Relaxed crystal structures

Y2Be2FeSi2O10 (P21/c), relaxed in HSE06:
{"group": "P2_1/c", "cell": {"a": 4.746, "b": 7.494, "c": 9.924, "beta": 90.72}, "sites": [["Y", "4e", 0.0017, 0.1066, 0.6711], ["Be", "4e", 0.4656, 0.5865, 0.3347], ["Fe", "2a", 0, 0, 0], ["Si", "4e", 0.4807, 0.2201, 0.4223], ["O", "4e", 0.2007, 0.0868, 0.1671], ["O", "4e", 0.2382, 0.0852, 0.4706], ["O", "4e", 0.3095, 0.6512, 0.1951], ["O", "4e", 0.314, 0.1072, 0.858], ["O", "4e", 0.3245, 0.7135, 0.4502]]}

Mg5FeSiO8 (Immm), relaxed in HSE06:
{"group": "Immm", "cell": {"a": 5.911, "b": 5.875, "c": 8.38}, "sites": [["Si", "2a", 0, 0, 0], ["Fe", "2b", 0, 0.5, 0.5], ["Mg", "2d", 0.5, 0, 0.5], ["Mg", "8k", 0.25, 0.25, 0.25], ["O", "4j", 0.5, 0, 0.2568], ["O", "4i", 0, 0, 0.2176], ["O", "8n", 0.2152, 0.218, 0]]}

Mg3FeGeO6 (C2), relaxed in HSE06:
{"group": "C2", "cell": {"a": 5.31, "b": 8.682, "c": 5.127, "beta": 110.95}, "sites": [["Ge", "2b", 0, 0.5, 0.5], ["Fe", "2b", 0, 0.1589, 0.5], ["Mg", "2b", 0, 0.8393, 0.5], ["Mg", "2a", 0, 0.3203, 0], ["Mg", "2a", 0, 0.6731, 0], ["O", "4c", 0.7138, 0.9965, 0.2813], ["O", "4c", 0.2876, 0.1648, 0.2639], ["O", "4c", 0.2766, 0.8373, 0.265]]}

Mg5FeGeO8 (Immm), relaxed in HSE06:
{"group": "Immm", "cell": {"a": 5.963, "b": 5.934, "c": 8.46}, "sites": [["Ge", "2a", 0, 0, 0], ["Fe", "2b", 0, 0.5, 0.5], ["Mg", "2d", 0.5, 0, 0.5], ["Mg", "8k", 0.25, 0.25, 0.25], ["O", "4j", 0.5, 0, 0.2566], ["O", "4i", 0, 0, 0.2255], ["O", "8n", 0.2241, 0.2271, 0]]}

FeAl3O6 (R3), relaxed in HSE06:
{"group": "R3", "cell": {"a": 4.835, "c": 13.142}, "sites": [["Fe", "3a", 0, 0, 0.354], ["Al", "3a", 0, 0, 0.1464], ["Al", "3a", 0, 0, 0.6412], ["Al", "3a", 0, 0, 0.846], ["O", "9b", 0.3103, -0.0051, 0.2413], ["O", "9b", 0.692, -0.0203, 0.745]]}

Ni13Fe2O16 (C2/m), relaxed in HSE06:
{"group": "C2/m", "cell": {"a": 10.23, "b": 11.851, "c": 5.115, "beta": 109.56}, "sites": [["Fe", "4f", 0.25, 0.25, 0.5], ["Ni", "4h", 0, 0.1183, 0.5], ["Ni", "4h", 0, 0.3754, 0.5], ["Ni", "4g", 0, 0.2458, 0], ["Ni", "2b", 0, 0.5, 0], ["Ni", "8j", 0.2445, 0.1212, 0.9962], ["Ni", "4i", 0.2458, 0, 0.4858], ["O", "4i", 0.8665, 0, 0.2671], ["O", "4i", 0.3762, 0, 0.2476], ["O", "8j", 0.8738, 0.2502, 0.2522], ["O", "8j", 0.1336, 0.1344, 0.2652], ["O", "8j", 0.1245, 0.3732, 0.2514]]}

Ni11Fe2O14 (P-1), relaxed in HSE06:
{"group": "P-1", "cell": {"a": 5.107, "b": 5.119, "c": 10.203, "alpha": 99.41, "beta": 99.87, "gamma": 99.3}, "sites": [["Fe", "2i", 0.5733, 0.2765, 0.0725], ["Ni", "2i", 0.1368, 0.5727, 0.1398], ["Ni", "2i", 0.724, 0.8605, 0.2127], ["Ni", "2i", 0.2774, 0.141, 0.2811], ["Ni", "2i", 0.8547, 0.4313, 0.3596], ["Ni", "2i", 0.4283, 0.7154, 0.4283], ["Ni", "1b", 0, 0, 0.5], ["O", "2i", 0.767, 0.6158, 0.0347], ["O", "2i", 0.3788, 0.9292, 0.1074], ["O", "2i", 0.919, 0.2313, 0.1862], ["O", "2i", 0.4935, 0.4955, 0.2462], ["O", "2i", 0.0726, 0.7886, 0.3203], ["O", "2i", 0.6402, 0.0702, 0.3926], ["O", "2i", 0.2158, 0.3563, 0.4638]]}

Ni11Fe2O14 (P-1), relaxed in r2SCAN+U:
{"group": "P-1", "cell": {"a": 5.113, "b": 5.13, "c": 10.226, "alpha": 99.44, "beta": 99.81, "gamma": 99.34}, "sites": [["Fe", "2i", 0.5726, 0.2764, 0.0723], ["Ni", "2i", 0.137, 0.5729, 0.1399], ["Ni", "2i", 0.7244, 0.8607, 0.2131], ["Ni", "2i", 0.2776, 0.1409, 0.2811], ["Ni", "2i", 0.8552, 0.4314, 0.3597], ["Ni", "2i", 0.4285, 0.7153, 0.4283], ["Ni", "1b", 0, 0, 0.5], ["O", "2i", 0.7681, 0.6173, 0.0349], ["O", "2i", 0.3779, 0.9286, 0.1079], ["O", "2i", 0.92, 0.231, 0.1861], ["O", "2i", 0.494, 0.4961, 0.2465], ["O", "2i", 0.0729, 0.7885, 0.3205], ["O", "2i", 0.6404, 0.0703, 0.3927], ["O", "2i", 0.2159, 0.3562, 0.4637]]}

Ni11Fe2O14 (Pmma), relaxed in HSE06:
{"group": "Pmma", "cell": {"a": 5.889, "b": 2.974, "c": 29.154}, "sites": [["Fe", "2f", 0.25, 0.5, 0.0378], ["Fe", "2e", 0.25, 0, 0.9315], ["Ni", "4j", 0.0103, 0.5, 0.1424], ["Ni", "2e", 0.25, 0, 0.2146], ["Ni", "2e", 0.25, 0, 0.7864], ["Ni", "4j", -0.0005, 0.5, 0.2855], ["Ni", "2e", 0.25, 0, 0.357], ["Ni", "2e", 0.25, 0, 0.643], ["Ni", "4j", 0, 0.5, 0.4285], ["Ni", "2e", 0.25, 0, 0.5], ["O", "2e", 0.25, 0, 0.999], ["O", "4j", 0.9811, 0.5, 0.0713], ["O", "2e", 0.25, 0, 0.1459], ["O", "2e", 0.25, 0, 0.8612], ["O", "4j", -0.0039, 0.5, 0.2139], ["O", "2e", 0.25, 0, 0.2857], ["O", "2e", 0.25, 0, 0.7146], ["O", "4j", -0.0002, 0.5, 0.357], ["O", "2e", 0.25, 0, 0.4285], ["O", "2e", 0.25, 0, 0.5715], ["O", "2d", 0, 0.5, 0.5]]}

Ni11Fe2O14 (P-1), relaxed in HSE06:
{"group": "P-1", "cell": {"a": 5.115, "b": 5.922, "c": 8.837, "alpha": 90.07, "beta": 95.32, "gamma": 107.13}, "sites": [["Fe", "2i", 0.5935, 0.6602, 0.1387], ["Ni", "2i", 0.1404, 0.2796, 0.2801], ["Ni", "2i", 0.7143, 0.9278, 0.4322], ["Ni", "2i", 0.2846, 0.572, 0.5697], ["Ni", "2i", 0.8538, 0.2104, 0.7175], ["Ni", "2i", 0.4289, 0.8609, 0.8597], ["Ni", "1c", 0, 0.5, 0], ["O", "2i", 0.3071, 0.3436, 0.0749], ["O", "2i", 0.8502, 0.9596, 0.2248], ["O", "2i", 0.4301, 0.6041, 0.3544], ["O", "2i", -0.0008, 0.2526, 0.4994], ["O", "2i", 0.5713, 0.8917, 0.6446], ["O", "2i", 0.1434, 0.5331, 0.787], ["O", "2i", 0.6914, 0.1899, 0.924]]}
